Relaxed structures from a DFT study of SiI4 adsorbed on bare TiN(100)

They can include metastable forms and reference structures, such as a clean host or a free molecule. Learned potentials proposed many of the starting structures, and made any amorphous part.

A slab (I4N52SiTi52), relaxed in r2SCAN+rVV10 with the first 52 atoms held:
109
Lattice="10.77 0 0 0 10.77 0 0 0 27" pbc="T T F"
N 0 0 5
Ti 2.071 0.414 5
N 4.142 0.828 5
Ti 6.213 1.243 5
N 8.285 1.657 5
Ti 10.356 2.071 5
N 1.657 2.485 5
Ti 3.728 2.9 5
N 5.799 3.314 5
Ti 7.87 3.728 5
N 9.941 4.142 5
Ti 1.243 4.557 5
N 3.314 4.971 5
Ti 5.385 5.385 5
N 7.456 5.799 5
Ti 9.527 6.213 5
N 0.828 6.628 5
Ti 2.9 7.042 5
N 4.971 7.456 5
Ti 7.042 7.87 5
N 9.113 8.285 5
Ti 0.414 8.699 5
N 2.485 9.113 5
Ti 4.557 9.527 5
N 6.628 9.941 5
Ti 8.699 10.356 5
Ti 0 0 7.112
N 2.071 0.414 7.112
Ti 4.142 0.828 7.112
N 6.213 1.243 7.112
Ti 8.285 1.657 7.112
N 10.356 2.071 7.112
Ti 1.657 2.485 7.112
N 3.728 2.9 7.112
Ti 5.799 3.314 7.112
N 7.87 3.728 7.112
Ti 9.941 4.142 7.112
N 1.243 4.557 7.112
Ti 3.314 4.971 7.112
N 5.385 5.385 7.112
Ti 7.456 5.799 7.112
N 9.527 6.213 7.112
Ti 0.828 6.628 7.112
N 2.9 7.042 7.112
Ti 4.971 7.456 7.112
N 7.042 7.87 7.112
Ti 9.113 8.285 7.112
N 0.414 8.699 7.112
Ti 2.485 9.113 7.112
N 4.557 9.527 7.112
Ti 6.628 9.941 7.112
N 8.699 10.356 7.112
Ti 2.054 0.407 9.223
N 4.14 0.827 9.239
Ti 6.218 1.247 9.218
N 8.287 1.657 9.242
Ti 10.359 2.055 9.224
N 1.655 2.487 9.242
Ti 3.728 2.899 9.224
N 5.801 3.315 9.241
Ti 7.869 3.749 9.224
N 9.941 4.144 9.247
Ti 1.235 4.569 9.226
N 3.314 4.972 9.242
Ti 5.399 5.388 9.224
Ti 9.522 6.231 9.238
Ti 2.884 7.039 9.229
N 4.971 7.456 9.243
Ti 7.06 7.856 9.23
N 9.114 8.285 9.248
Ti 0.401 8.697 9.241
N 2.482 9.11 9.247
Ti 4.556 9.526 9.222
N 6.633 9.939 9.244
Ti 8.72 10.343 9.229
N 7.459 5.801 9.251
N 0.823 6.63 9.253
N 0 10.766 9.25
Ti 4.143 0.827 11.23
Ti 8.292 1.653 11.235
Ti 1.653 2.486 11.236
Ti 5.803 3.313 11.237
Ti 9.937 4.145 11.243
Ti 3.312 4.971 11.233
Ti 4.976 7.456 11.238
Ti 2.485 9.11 11.246
Ti 6.622 9.946 11.233
N 2.09 0.419 11.331
N 10.354 2.083 11.342
N 7.873 3.711 11.33
N 5.371 5.379 11.342
N 9.529 6.21 11.322
Ti 0.832 6.622 11.326
N 7.028 7.881 11.34
Ti 9.096 8.296 11.319
N 0.421 8.698 11.322
N 8.685 10.363 11.34
Ti 0.009 0.006 11.352
N 6.214 1.244 11.372
N 3.729 2.898 11.372
N 1.245 4.545 11.355
Ti 7.454 5.791 11.354
N 2.91 7.042 11.355
N 4.558 9.53 11.373
Si 9.367 8.129 14.107
I 7.551 5.75 14.178
I 0.087 10.694 14.181
I 0.765 6.669 14.312
I 8.661 8.587 16.453

A slab (I4N52SiTi52), relaxed in r2SCAN+rVV10 with the first 52 atoms held:
109
Lattice="10.77 0 0 0 10.77 0 0 0 27" pbc="T T F"
N 0 0 5
Ti 2.071 0.414 5
N 4.142 0.828 5
Ti 6.213 1.243 5
N 8.285 1.657 5
Ti 10.356 2.071 5
N 1.657 2.485 5
Ti 3.728 2.9 5
N 5.799 3.314 5
Ti 7.87 3.728 5
N 9.941 4.142 5
Ti 1.243 4.557 5
N 3.314 4.971 5
Ti 5.385 5.385 5
N 7.456 5.799 5
Ti 9.527 6.213 5
N 0.828 6.628 5
Ti 2.9 7.042 5
N 4.971 7.456 5
Ti 7.042 7.87 5
N 9.113 8.285 5
Ti 0.414 8.699 5
N 2.485 9.113 5
Ti 4.557 9.527 5
N 6.628 9.941 5
Ti 8.699 10.356 5
Ti 0 0 7.112
N 2.071 0.414 7.112
Ti 4.142 0.828 7.112
N 6.213 1.243 7.112
Ti 8.285 1.657 7.112
N 10.356 2.071 7.112
Ti 1.657 2.485 7.112
N 3.728 2.9 7.112
Ti 5.799 3.314 7.112
N 7.87 3.728 7.112
Ti 9.941 4.142 7.112
N 1.243 4.557 7.112
Ti 3.314 4.971 7.112
N 5.385 5.385 7.112
Ti 7.456 5.799 7.112
N 9.527 6.213 7.112
Ti 0.828 6.628 7.112
N 2.9 7.042 7.112
Ti 4.971 7.456 7.112
N 7.042 7.87 7.112
Ti 9.113 8.285 7.112
N 0.414 8.699 7.112
Ti 2.485 9.113 7.112
N 4.557 9.527 7.112
Ti 6.628 9.941 7.112
N 8.699 10.356 7.112
Ti 2.067 0.395 9.227
N 4.144 0.827 9.242
Ti 6.236 1.247 9.222
Ti 10.334 2.067 9.22
N 1.653 2.483 9.241
Ti 3.734 2.897 9.219
N 5.801 3.315 9.243
Ti 7.873 3.712 9.221
N 9.941 4.144 9.248
Ti 1.24 4.572 9.226
N 3.313 4.972 9.244
Ti 5.383 5.385 9.225
N 7.459 5.8 9.244
Ti 9.541 6.225 9.235
N 0.826 6.628 9.225
Ti 2.878 7.051 9.235
N 4.97 7.457 9.243
Ti 7.057 7.879 9.225
Ti 0.415 8.68 9.248
N 2.482 9.111 9.25
Ti 4.545 9.526 9.229
N 6.627 9.942 9.245
Ti 8.702 10.363 9.23
N 0 10.765 9.25
N 8.286 1.655 9.259
N 9.116 8.288 9.251
Ti 4.137 0.832 11.232
Ti 1.657 2.487 11.228
Ti 5.81 3.312 11.244
Ti 9.934 4.128 11.248
Ti 3.319 4.964 11.239
Ti 7.457 5.808 11.234
Ti 4.972 7.456 11.237
Ti 6.627 9.948 11.243
Ti 10.767 0.006 11.25
N 6.198 1.241 11.322
N 10.368 2.075 11.334
N 7.866 3.744 11.322
N 9.516 6.199 11.343
Ti 0.829 6.605 11.308
N 2.915 7.032 11.342
Ti 9.101 8.289 11.314
N 0.412 8.71 11.328
Ti 2.493 9.122 11.316
N 8.699 10.355 11.326
N 2.069 0.425 11.357
Ti 8.287 1.654 11.407
N 3.73 2.897 11.372
N 1.248 4.541 11.36
N 5.385 5.385 11.373
N 7.032 7.871 11.361
N 4.565 9.533 11.359
Si 0.726 7.061 13.89
I 8.208 1.721 14.173
I 9.246 8.246 14.333
I 2.419 8.988 14.333
I 1.038 5.484 15.777

A slab (I4N52SiTi52), relaxed in rev-vdW-DF2 with the first 52 atoms held:
109
Lattice="10.7851 0 0 0 10.7851 0 0 0 27.0378" pbc="T T F"
N 0 0 5.007
Ti 2.074 0.415 5.007
N 4.148 0.829 5.007
Ti 6.222 1.245 5.007
N 8.297 1.659 5.007
Ti 10.37 2.074 5.007
N 1.659 2.489 5.007
Ti 3.733 2.904 5.007
N 5.807 3.319 5.007
Ti 7.881 3.733 5.007
N 9.955 4.148 5.007
Ti 1.245 4.563 5.007
N 3.319 4.978 5.007
Ti 5.393 5.393 5.007
N 7.466 5.807 5.007
Ti 9.54 6.222 5.007
N 0.829 6.637 5.007
Ti 2.904 7.052 5.007
N 4.978 7.466 5.007
Ti 7.052 7.881 5.007
N 9.126 8.297 5.007
Ti 0.415 8.711 5.007
N 2.489 9.126 5.007
Ti 4.563 9.54 5.007
N 6.637 9.955 5.007
Ti 8.711 10.37 5.007
Ti 0 0 7.122
N 2.074 0.415 7.122
Ti 4.148 0.829 7.122
N 6.222 1.245 7.122
Ti 8.297 1.659 7.122
N 10.37 2.074 7.122
Ti 1.659 2.489 7.122
N 3.733 2.904 7.122
Ti 5.807 3.319 7.122
N 7.881 3.733 7.122
Ti 9.955 4.148 7.122
N 1.245 4.563 7.122
Ti 3.319 4.978 7.122
N 5.393 5.393 7.122
Ti 7.466 5.807 7.122
N 9.54 6.222 7.122
Ti 0.829 6.637 7.122
N 2.904 7.052 7.122
Ti 4.978 7.466 7.122
N 7.052 7.881 7.122
Ti 9.126 8.297 7.122
N 0.415 8.711 7.122
Ti 2.489 9.126 7.122
N 4.563 9.54 7.122
Ti 6.637 9.955 7.122
N 8.711 10.37 7.122
Ti 2.078 0.395 9.236
Ti 6.222 1.244 9.236
Ti 10.366 2.094 9.236
Ti 3.726 2.917 9.236
Ti 7.895 3.74 9.236
Ti 1.243 4.572 9.237
Ti 5.372 5.388 9.236
Ti 9.55 6.223 9.238
N 0.829 6.637 9.243
Ti 2.894 7.051 9.238
Ti 7.072 7.885 9.236
Ti 0.416 8.702 9.238
Ti 4.549 9.533 9.236
Ti 8.718 10.356 9.236
N 0.002 0.003 9.259
N 4.147 0.83 9.257
N 8.297 1.659 9.257
N 1.657 2.486 9.259
N 5.808 3.319 9.257
N 9.956 4.151 9.268
N 3.316 4.978 9.268
N 7.464 5.809 9.259
N 4.98 7.465 9.259
N 9.128 8.296 9.268
N 2.488 9.123 9.268
N 6.636 9.954 9.257
Ti 4.145 0.825 11.252
Ti 8.299 1.664 11.252
Ti 1.653 2.496 11.259
Ti 5.803 3.321 11.252
N 1.246 4.553 11.328
Ti 7.474 5.813 11.259
N 9.531 6.221 11.328
Ti 0.829 6.637 11.273
N 2.913 7.053 11.328
Ti 4.97 7.461 11.259
N 0.413 8.721 11.328
Ti 6.641 9.953 11.252
Ti 0.005 10.778 11.259
N 2.072 0.427 11.358
N 6.222 1.244 11.389
N 10.372 2.062 11.358
N 3.736 2.889 11.36
N 7.867 3.731 11.36
Ti 9.955 4.154 11.38
Ti 3.313 4.978 11.38
N 5.404 5.394 11.359
N 7.04 7.88 11.358
Ti 9.131 8.296 11.38
Ti 2.489 9.12 11.38
N 4.577 9.543 11.36
N 8.708 10.384 11.36
Si 0.83 6.636 13.947
I 10.011 4.217 14.243
I 3.249 5.033 14.243
I 9.195 8.241 14.243
I 2.434 9.057 14.243

A slab (I4N52SiTi52), relaxed in vdW-DF2 with the first 52 atoms held:
109
Lattice="11.0371 0 0 0 11.0371 0 0 0 27.6696" pbc="T T F"
N 0 0 5.124
Ti 2.122 0.424 5.124
N 4.245 0.849 5.124
Ti 6.367 1.274 5.124
N 8.491 1.698 5.124
Ti 10.613 2.122 5.124
N 1.698 2.547 5.124
Ti 3.821 2.972 5.124
N 5.943 3.396 5.124
Ti 8.065 3.821 5.124
N 10.188 4.245 5.124
Ti 1.274 4.67 5.124
N 3.396 5.094 5.124
Ti 5.519 5.519 5.124
N 7.641 5.943 5.124
Ti 9.763 6.367 5.124
N 0.849 6.792 5.124
Ti 2.972 7.217 5.124
N 5.094 7.641 5.124
Ti 7.217 8.065 5.124
N 9.339 8.491 5.124
Ti 0.424 8.915 5.124
N 2.547 9.339 5.124
Ti 4.67 9.763 5.124
N 6.792 10.188 5.124
Ti 8.915 10.613 5.124
Ti 0 0 7.288
N 2.122 0.424 7.288
Ti 4.245 0.849 7.288
N 6.367 1.274 7.288
Ti 8.491 1.698 7.288
N 10.613 2.122 7.288
Ti 1.698 2.547 7.288
N 3.821 2.972 7.288
Ti 5.943 3.396 7.288
N 8.065 3.821 7.288
Ti 10.188 4.245 7.288
N 1.274 4.67 7.288
Ti 3.396 5.094 7.288
N 5.519 5.519 7.288
Ti 7.641 5.943 7.288
N 9.763 6.367 7.288
Ti 0.849 6.792 7.288
N 2.972 7.217 7.288
Ti 5.094 7.641 7.288
N 7.217 8.065 7.288
Ti 9.339 8.491 7.288
N 0.424 8.915 7.288
Ti 2.547 9.339 7.288
N 4.67 9.763 7.288
Ti 6.792 10.188 7.288
N 8.915 10.613 7.288
N 0.003 0.001 9.483
Ti 2.128 0.392 9.455
N 4.244 0.85 9.48
Ti 6.368 1.273 9.453
N 8.492 1.698 9.48
Ti 10.607 2.155 9.455
N 1.695 2.546 9.483
Ti 3.809 2.993 9.454
N 5.944 3.397 9.48
Ti 8.087 3.832 9.455
N 10.19 4.25 9.492
Ti 1.272 4.692 9.47
N 3.391 5.096 9.492
Ti 5.486 5.513 9.455
N 7.64 5.946 9.483
Ti 9.786 6.369 9.47
N 0.849 6.792 9.491
Ti 2.95 7.215 9.47
N 5.095 7.638 9.483
Ti 7.249 8.071 9.455
N 9.344 8.488 9.492
Ti 0.426 8.893 9.47
N 2.545 9.334 9.492
Ti 4.649 9.752 9.455
N 6.792 10.187 9.48
Ti 8.926 10.591 9.455
Ti 4.243 0.845 11.515
Ti 8.492 1.702 11.515
Ti 1.692 2.553 11.52
Ti 5.939 3.398 11.515
Ti 7.647 5.949 11.52
Ti 5.088 7.635 11.52
Ti 6.796 10.186 11.516
Ti 0.006 11.031 11.52
N 2.121 0.438 11.605
N 6.368 1.274 11.638
N 10.614 2.109 11.605
N 3.825 2.956 11.606
N 8.05 3.816 11.606
N 1.276 4.656 11.593
N 5.532 5.52 11.605
N 9.75 6.365 11.593
Ti 0.849 6.792 11.61
N 2.985 7.219 11.593
N 7.203 8.064 11.605
N 0.422 8.928 11.593
N 4.686 9.768 11.606
N 8.91 10.629 11.606
Ti 10.182 4.242 11.692
Ti 3.399 5.088 11.691
Ti 9.336 8.496 11.692
Ti 2.553 9.342 11.692
Si 0.85 6.792 14.44
I 10.166 4.207 14.588
I 3.433 5.072 14.588
I 9.301 8.512 14.588
I 2.569 9.377 14.588

A slab (I4N52SiTi52), relaxed in rev-vdW-DF2 with the first 52 atoms held:
109
Lattice="10.7851 0 0 0 10.7851 0 0 0 27.0378" pbc="T T F"
N 0 0 5.007
Ti 2.074 0.415 5.007
N 4.148 0.829 5.007
Ti 6.222 1.245 5.007
N 8.297 1.659 5.007
Ti 10.37 2.074 5.007
N 1.659 2.489 5.007
Ti 3.733 2.904 5.007
N 5.807 3.319 5.007
Ti 7.881 3.733 5.007
N 9.955 4.148 5.007
Ti 1.245 4.563 5.007
N 3.319 4.978 5.007
Ti 5.393 5.393 5.007
N 7.466 5.807 5.007
Ti 9.54 6.222 5.007
N 0.829 6.637 5.007
Ti 2.904 7.052 5.007
N 4.978 7.466 5.007
Ti 7.052 7.881 5.007
N 9.126 8.297 5.007
Ti 0.415 8.711 5.007
N 2.489 9.126 5.007
Ti 4.563 9.54 5.007
N 6.637 9.955 5.007
Ti 8.711 10.37 5.007
Ti 0 0 7.122
N 2.074 0.415 7.122
Ti 4.148 0.829 7.122
N 6.222 1.245 7.122
Ti 8.297 1.659 7.122
N 10.37 2.074 7.122
Ti 1.659 2.489 7.122
N 3.733 2.904 7.122
Ti 5.807 3.319 7.122
N 7.881 3.733 7.122
Ti 9.955 4.148 7.122
N 1.245 4.563 7.122
Ti 3.319 4.978 7.122
N 5.393 5.393 7.122
Ti 7.466 5.807 7.122
N 9.54 6.222 7.122
Ti 0.829 6.637 7.122
N 2.904 7.052 7.122
Ti 4.978 7.466 7.122
N 7.052 7.881 7.122
Ti 9.126 8.297 7.122
N 0.415 8.711 7.122
Ti 2.489 9.126 7.122
N 4.563 9.54 7.122
Ti 6.637 9.955 7.122
N 8.711 10.37 7.122
Ti 2.071 0.395 9.236
Ti 6.245 1.249 9.231
Ti 10.348 2.069 9.23
Ti 3.739 2.901 9.228
Ti 7.884 3.716 9.231
Ti 1.241 4.578 9.235
Ti 5.391 5.393 9.233
Ti 9.554 6.235 9.245
N 0.828 6.637 9.235
Ti 2.883 7.062 9.245
Ti 7.067 7.89 9.235
Ti 4.55 9.539 9.238
Ti 8.714 10.377 9.24
N 4.15 0.829 9.254
N 8.298 1.657 9.27
N 1.655 2.487 9.253
N 5.809 3.32 9.256
N 9.955 4.149 9.26
N 3.318 4.979 9.257
N 7.47 5.808 9.256
N 4.977 7.467 9.256
N 9.129 8.3 9.261
Ti 0.416 8.693 9.258
N 2.485 9.124 9.26
N 6.636 9.956 9.258
N 0 10.78 9.262
Ti 4.144 0.834 11.245
Ti 1.659 2.491 11.241
Ti 7.468 5.815 11.248
Ti 10.783 0.006 11.263
N 6.206 1.242 11.34
Ti 5.818 3.317 11.258
N 7.877 3.751 11.338
Ti 9.948 4.135 11.26
Ti 3.324 4.971 11.251
Ti 0.831 6.614 11.31
Ti 4.978 7.467 11.25
Ti 9.114 8.301 11.327
N 0.412 8.721 11.348
Ti 2.497 9.135 11.33
Ti 6.635 9.963 11.256
N 8.711 10.37 11.344
N 2.072 0.426 11.372
Ti 8.298 1.656 11.416
N 10.383 2.077 11.35
N 3.736 2.901 11.387
N 1.249 4.548 11.376
N 5.393 5.393 11.388
N 9.53 6.208 11.362
N 2.918 7.041 11.361
N 7.041 7.882 11.375
N 4.572 9.546 11.375
Si 0.725 7.069 13.899
I 8.218 1.734 14.181
I 9.239 8.271 14.337
I 2.429 9.024 14.337
I 1.037 5.502 15.817

A slab (I4N52SiTi52), relaxed in vdW-DF2 with the first 52 atoms held:
109
Lattice="11.0371 0 0 0 11.0371 0 0 0 27.6696" pbc="T T F"
N 0 0 5.124
Ti 2.122 0.424 5.124
N 4.245 0.849 5.124
Ti 6.367 1.274 5.124
N 8.491 1.698 5.124
Ti 10.613 2.122 5.124
N 1.698 2.547 5.124
Ti 3.821 2.972 5.124
N 5.943 3.396 5.124
Ti 8.065 3.821 5.124
N 10.188 4.245 5.124
Ti 1.274 4.67 5.124
N 3.396 5.094 5.124
Ti 5.519 5.519 5.124
N 7.641 5.943 5.124
Ti 9.763 6.367 5.124
N 0.849 6.792 5.124
Ti 2.972 7.217 5.124
N 5.094 7.641 5.124
Ti 7.217 8.065 5.124
N 9.339 8.491 5.124
Ti 0.424 8.915 5.124
N 2.547 9.339 5.124
Ti 4.67 9.763 5.124
N 6.792 10.188 5.124
Ti 8.915 10.613 5.124
Ti 0 0 7.288
N 2.122 0.424 7.288
Ti 4.245 0.849 7.288
N 6.367 1.274 7.288
Ti 8.491 1.698 7.288
N 10.613 2.122 7.288
Ti 1.698 2.547 7.288
N 3.821 2.972 7.288
Ti 5.943 3.396 7.288
N 8.065 3.821 7.288
Ti 10.188 4.245 7.288
N 1.274 4.67 7.288
Ti 3.396 5.094 7.288
N 5.519 5.519 7.288
Ti 7.641 5.943 7.288
N 9.763 6.367 7.288
Ti 0.849 6.792 7.288
N 2.972 7.217 7.288
Ti 5.094 7.641 7.288
N 7.217 8.065 7.288
Ti 9.339 8.491 7.288
N 0.424 8.915 7.288
Ti 2.547 9.339 7.288
N 4.67 9.763 7.288
Ti 6.792 10.188 7.288
N 8.915 10.613 7.288
Ti 10.579 2.116 9.45
Ti 3.829 2.967 9.443
Ti 5.516 5.519 9.449
Ti 2.118 0.399 9.456
N 4.247 0.848 9.48
Ti 6.402 1.28 9.454
N 8.492 1.695 9.49
N 1.694 2.545 9.481
N 5.945 3.397 9.479
Ti 8.069 3.795 9.453
N 10.188 4.246 9.483
Ti 1.27 4.691 9.455
N 3.395 5.095 9.482
N 7.644 5.944 9.482
Ti 9.78 6.384 9.469
N 0.846 6.792 9.465
Ti 2.944 7.232 9.469
N 5.094 7.642 9.482
Ti 7.237 8.078 9.453
N 9.341 8.495 9.488
Ti 0.425 8.892 9.488
N 2.543 9.337 9.486
Ti 4.653 9.762 9.458
N 6.79 10.189 9.483
Ti 8.918 10.625 9.466
N 0.001 11.032 9.487
Ti 0.001 0.009 11.528
Ti 4.238 0.859 11.512
Ti 1.698 2.552 11.507
Ti 5.955 3.396 11.523
Ti 10.177 4.228 11.523
Ti 3.406 5.084 11.517
Ti 7.642 5.952 11.513
Ti 5.098 7.637 11.516
Ti 6.783 10.194 11.522
N 2.122 0.437 11.629
N 6.353 1.272 11.6
N 10.624 2.126 11.606
N 3.823 2.97 11.64
N 8.06 3.836 11.594
N 1.278 4.655 11.633
N 5.519 5.518 11.641
N 9.752 6.352 11.615
Ti 0.85 6.763 11.597
N 2.988 7.204 11.614
N 7.206 8.065 11.63
Ti 9.32 8.498 11.605
N 0.421 8.927 11.602
Ti 2.561 9.353 11.609
N 4.678 9.769 11.629
N 8.913 10.614 11.605
Ti 8.493 1.689 11.737
Si 0.749 7.182 14.289
I 8.44 1.787 14.55
I 9.44 8.405 14.745
I 2.505 9.204 14.737
I 1.083 5.535 16.203
